Relaxed structures: P-4m2 InGaP2(100) [zincblende (110)] on Fm-3m ZrO2(110)

3 cells of InGaP2(100) on 4 of ZrO2(110), with [011] along [1-10]; the film is strained by +4.1% and +2.8% in the plane and −1.7% along its normal. The learned potential PET-MAD placed the film on the substrate, for up to three pairs of terminations. DFT then relaxed up to 6 Å on each side of the interface, with the rest of the substrate held and the rest of the film rigid, and the same atoms of each slab alone.

The strained slab of P-4m2 InGaP2(100) [zincblende (110)] alone (18 Ga, 18 In and 36 P atoms), relaxed in r2SCAN+rVV10:
72
Lattice="7.1852 0 0 0 10.1614 0 0 0 35.84" pbc="T T F"
P 0.637 0.832 6.977
P 3.032 4.219 6.977
P 5.428 7.605 6.978
Ga 2.663 1.939 7.656
Ga 5.057 5.326 7.656
Ga 0.268 8.714 7.657
In 6.567 1.722 9.039
In 1.777 5.109 9.039
In 4.172 8.496 9.04
P 4.123 0.909 9.188
P 6.518 4.296 9.188
P 1.728 7.683 9.188
P 0.683 0.798 11.078
Ga 2.962 1.728 11.136
P 3.078 4.185 11.078
Ga 5.357 5.116 11.136
P 5.474 7.572 11.079
Ga 0.567 8.503 11.136
P 4.102 0.925 13.067
In 6.558 1.724 13.069
P 6.497 4.312 13.067
In 1.768 5.111 13.069
P 1.707 7.699 13.067
In 4.163 8.498 13.069
P 0.706 0.776 15.027
Ga 2.972 1.715 15.025
P 3.101 4.163 15.027
Ga 5.367 5.102 15.025
P 5.496 7.55 15.027
Ga 0.577 8.489 15.025
P 4.102 0.925 16.984
In 6.558 1.724 16.986
P 6.497 4.312 16.984
In 1.768 5.111 16.986
P 1.707 7.699 16.984
In 4.163 8.498 16.986
P 0.706 0.776 18.944
Ga 2.972 1.715 18.942
P 3.101 4.163 18.944
Ga 5.367 5.102 18.942
P 5.496 7.55 18.944
Ga 0.577 8.489 18.942
P 4.102 0.925 20.901
In 6.558 1.724 20.903
P 6.497 4.312 20.901
In 1.768 5.111 20.903
P 1.707 7.699 20.901
In 4.163 8.498 20.903
P 0.706 0.776 22.861
Ga 2.972 1.715 22.86
P 3.101 4.163 22.861
Ga 5.367 5.102 22.86
P 5.496 7.55 22.861
Ga 0.577 8.489 22.86
P 4.076 0.934 24.821
In 6.548 1.726 24.798
P 6.471 4.321 24.821
In 1.758 5.113 24.798
P 1.681 7.708 24.821
In 4.153 8.5 24.798
P 0.694 0.785 26.816
Ga 2.959 1.725 26.817
P 3.089 4.172 26.816
Ga 5.354 5.112 26.817
P 5.484 7.559 26.816
Ga 0.564 8.499 26.817
In 6.221 1.952 28.313
In 1.431 5.339 28.313
In 3.826 8.726 28.313
P 3.957 1.014 28.86
P 6.352 4.401 28.86
P 1.562 7.789 28.86

The interface (18 Ga, 18 In, 88 O, 36 P and 44 Zr atoms), relaxed in r2SCAN+rVV10:
204
Lattice="7.1852 0 0 0 10.1614 0 0 0 56" pbc="T T F"
O 1.797 1.227 6.855
O 5.389 1.227 6.855
O 1.796 3.863 6.855
O 5.388 3.863 6.855
O 1.797 6.308 6.855
O 5.389 6.308 6.855
O 1.796 8.944 6.855
O 5.388 8.944 6.855
Zr 0.001 5.079 7.119
Zr 3.593 5.079 7.119
Zr 0.001 10.16 7.119
Zr 3.593 10.16 7.119
Zr 1.798 2.539 8.509
Zr 5.391 2.539 8.509
Zr 1.798 7.62 8.509
Zr 5.391 7.62 8.509
O 0.001 1.272 8.692
O 3.593 1.272 8.692
O 0.002 3.796 8.691
O 3.594 3.796 8.691
O 0.001 6.353 8.692
O 3.593 6.353 8.692
O 0.002 8.877 8.691
O 3.594 8.877 8.691
O 1.797 1.271 10.485
O 5.39 1.271 10.485
O 1.797 3.819 10.486
O 5.389 3.819 10.486
O 1.797 6.352 10.485
O 5.39 6.352 10.485
O 1.797 8.9 10.486
O 5.389 8.9 10.486
Zr 0 0 10.559
Zr 3.592 0 10.559
Zr 0 5.081 10.559
Zr 3.592 5.081 10.559
O 0 1.27 12.274
O 3.593 1.27 12.274
Zr 1.796 2.54 12.274
Zr 5.389 2.54 12.274
O 0 3.811 12.274
O 3.593 3.811 12.274
O 0 6.351 12.274
O 3.593 6.351 12.274
Zr 1.796 7.621 12.274
Zr 5.389 7.621 12.274
O 0 8.891 12.274
O 3.593 8.891 12.274
Zr 0 0 14.07
Zr 3.593 0 14.07
O 1.796 1.27 14.07
O 5.389 1.27 14.07
O 1.796 3.811 14.07
O 5.389 3.811 14.07
Zr 0 5.081 14.07
Zr 3.593 5.081 14.07
O 1.796 6.351 14.07
O 5.389 6.351 14.07
O 1.796 8.891 14.07
O 5.389 8.891 14.07
O 0 1.27 15.867
O 3.593 1.27 15.867
Zr 1.796 2.54 15.867
Zr 5.389 2.54 15.867
O 0 3.811 15.867
O 3.593 3.811 15.867
O 0 6.351 15.867
O 3.593 6.351 15.867
Zr 1.796 7.621 15.867
Zr 5.389 7.621 15.867
O 0 8.891 15.867
O 3.593 8.891 15.867
Zr 0 0 17.663
Zr 3.593 0 17.663
O 1.796 1.27 17.663
O 5.389 1.27 17.663
O 1.796 3.811 17.663
O 5.389 3.811 17.663
Zr 0 5.081 17.663
Zr 3.593 5.081 17.663
O 1.796 6.351 17.663
O 5.389 6.351 17.663
O 1.796 8.891 17.663
O 5.389 8.891 17.663
O 0 1.27 19.459
O 3.593 1.27 19.459
Zr 1.796 2.54 19.459
Zr 5.389 2.54 19.459
O 0 3.811 19.459
O 3.593 3.811 19.459
O 0 6.351 19.459
O 3.593 6.351 19.459
Zr 1.796 7.621 19.459
Zr 5.389 7.621 19.459
O 0 8.891 19.459
O 3.593 8.891 19.459
O 5.37 1.226 21.123
O 5.402 6.334 21.141
O 1.8 8.909 21.147
Zr 3.645 0.01 21.201
O 1.764 3.809 21.188
Zr 7.171 10.158 21.176
O 1.865 1.256 21.325
Zr 3.597 5.068 21.306
Zr 7.15 5.099 21.297
O 5.39 8.875 21.297
O 1.734 6.342 21.392
O 5.435 3.798 21.456
O 7.077 1.239 22.933
Zr 1.854 2.443 23.022
O 3.78 6.335 23.042
O 0.084 8.847 22.952
O 3.485 8.889 22.997
O 3.406 3.777 23.108
Zr 1.819 7.673 23.08
Zr 5.353 7.724 23.071
O 3.828 1.251 23.175
Zr 5.441 2.643 23.329
O 0.285 3.764 23.311
O 6.758 6.255 23.284
O 1.723 6.221 24.442
Zr 0.031 0.009 24.578
O 5.364 4.195 24.605
O 1.772 1.295 24.72
O 5.396 9.065 24.672
Zr 3.485 5.168 24.835
Zr 3.433 10.121 24.768
O 1.781 8.941 24.878
Zr 0.114 5.036 24.974
O 5.854 1.455 25.159
O 1.866 4.082 25.655
O 4.39 6.593 25.773
P 1.121 6.916 27.335
P 3.701 0.067 27.432
In 5.855 1.393 27.44
In 3.599 7.618 27.447
P 6.166 3.858 27.469
In 1.402 4.443 27.834
P 0.251 0.073 29.116
Ga 2.528 0.903 29.321
Ga 0.146 7.738 29.285
P 2.886 3.34 29.435
Ga 5.087 4.461 29.448
P 5.061 6.852 29.375
In 6.185 0.955 31.222
P 3.69 0.185 31.293
In 1.405 4.387 31.31
P 1.278 6.985 31.282
In 3.735 7.779 31.323
P 6.151 3.55 31.352
P 0.312 0.044 33.255
Ga 2.578 0.983 33.253
P 2.707 3.432 33.255
Ga 4.973 4.37 33.253
P 5.102 6.819 33.255
Ga 0.183 7.758 33.253
P 3.708 0.193 35.212
In 6.164 0.993 35.214
P 6.103 3.58 35.212
In 1.374 4.38 35.214
P 1.313 6.967 35.212
In 3.769 7.767 35.214
P 0.312 0.044 37.172
Ga 2.578 0.983 37.17
P 2.707 3.432 37.172
Ga 4.973 4.37 37.17
P 5.102 6.819 37.172
Ga 0.183 7.758 37.17
P 3.708 0.193 39.129
In 6.164 0.993 39.131
P 6.103 3.58 39.129
In 1.374 4.38 39.131
P 1.313 6.967 39.129
In 3.769 7.767 39.131
P 0.312 0.044 41.089
Ga 2.578 0.983 41.087
P 2.707 3.432 41.089
Ga 4.973 4.37 41.087
P 5.102 6.819 41.089
Ga 0.183 7.758 41.087
P 3.708 0.193 43.046
In 6.164 0.993 43.048
P 6.103 3.58 43.046
In 1.374 4.38 43.048
P 1.313 6.967 43.046
In 3.769 7.767 43.048
P 0.29 0.071 45.035
Ga 2.566 1.002 44.974
P 2.685 3.458 45.035
Ga 4.961 4.389 44.974
P 5.08 6.845 45.035
Ga 0.171 7.777 44.974
P 3.724 0.182 46.922
P 6.119 3.569 46.922
P 1.329 6.956 46.922
In 6.165 0.996 47.071
In 1.375 4.383 47.071
In 3.77 7.77 47.071
Ga 2.275 1.198 48.467
Ga 4.67 4.585 48.467
Ga 7.065 7.972 48.467
P 0.235 0.103 49.133
P 2.631 3.49 49.133
P 5.026 6.877 49.133

The strained slab of P-4m2 InGaP2(100) [zincblende (110)] alone (18 Ga, 18 In and 36 P atoms), relaxed in r2SCAN+rVV10:
72
Lattice="7.1852 0 0 0 10.1614 0 0 0 35.84" pbc="T T F"
P 3.561 0.281 6.994
P 5.956 3.669 6.995
P 1.165 7.056 6.993
In 5.827 1.22 7.533
In 1.037 4.606 7.532
In 3.432 7.993 7.532
P 0.3 0.048 9.027
Ga 2.569 0.984 9.022
P 2.695 3.435 9.027
Ga 4.964 4.372 9.023
P 5.09 6.823 9.026
Ga 0.174 7.759 9.022
P 3.674 0.2 11.022
In 6.148 0.993 11.033
P 6.069 3.587 11.022
In 1.358 4.38 11.032
P 1.279 6.975 11.022
In 3.753 7.767 11.032
P 0.299 0.046 12.982
Ga 2.565 0.985 12.98
P 2.694 3.433 12.982
Ga 4.96 4.372 12.98
P 5.089 6.82 12.982
Ga 0.17 7.759 12.98
P 3.695 0.195 14.939
In 6.151 0.994 14.941
P 6.09 3.582 14.939
In 1.361 4.381 14.941
P 1.3 6.969 14.939
In 3.756 7.769 14.941
P 0.299 0.046 16.899
Ga 2.565 0.985 16.898
P 2.694 3.433 16.899
Ga 4.96 4.372 16.898
P 5.089 6.82 16.899
Ga 0.17 7.759 16.898
P 3.695 0.195 18.856
In 6.151 0.994 18.858
P 6.09 3.582 18.856
In 1.361 4.381 18.858
P 1.3 6.969 18.856
In 3.756 7.769 18.858
P 0.299 0.046 20.816
Ga 2.565 0.985 20.815
P 2.694 3.433 20.816
Ga 4.96 4.372 20.815
P 5.089 6.82 20.816
Ga 0.17 7.759 20.815
P 3.695 0.195 22.773
In 6.151 0.994 22.775
P 6.09 3.582 22.773
In 1.361 4.381 22.775
P 1.3 6.969 22.773
In 3.756 7.769 22.775
Ga 2.553 1.004 24.702
Ga 4.948 4.391 24.702
Ga 0.158 7.778 24.702
P 0.277 0.072 24.762
P 2.672 3.46 24.762
P 5.067 6.847 24.762
P 3.711 0.183 26.649
P 6.106 3.571 26.649
P 1.316 6.958 26.649
In 6.152 0.997 26.798
In 1.362 4.384 26.798
In 3.757 7.771 26.798
Ga 2.263 1.2 28.195
Ga 4.657 4.587 28.195
Ga 7.053 7.974 28.195
P 0.223 0.104 28.86
P 2.618 3.492 28.86
P 5.013 6.879 28.86
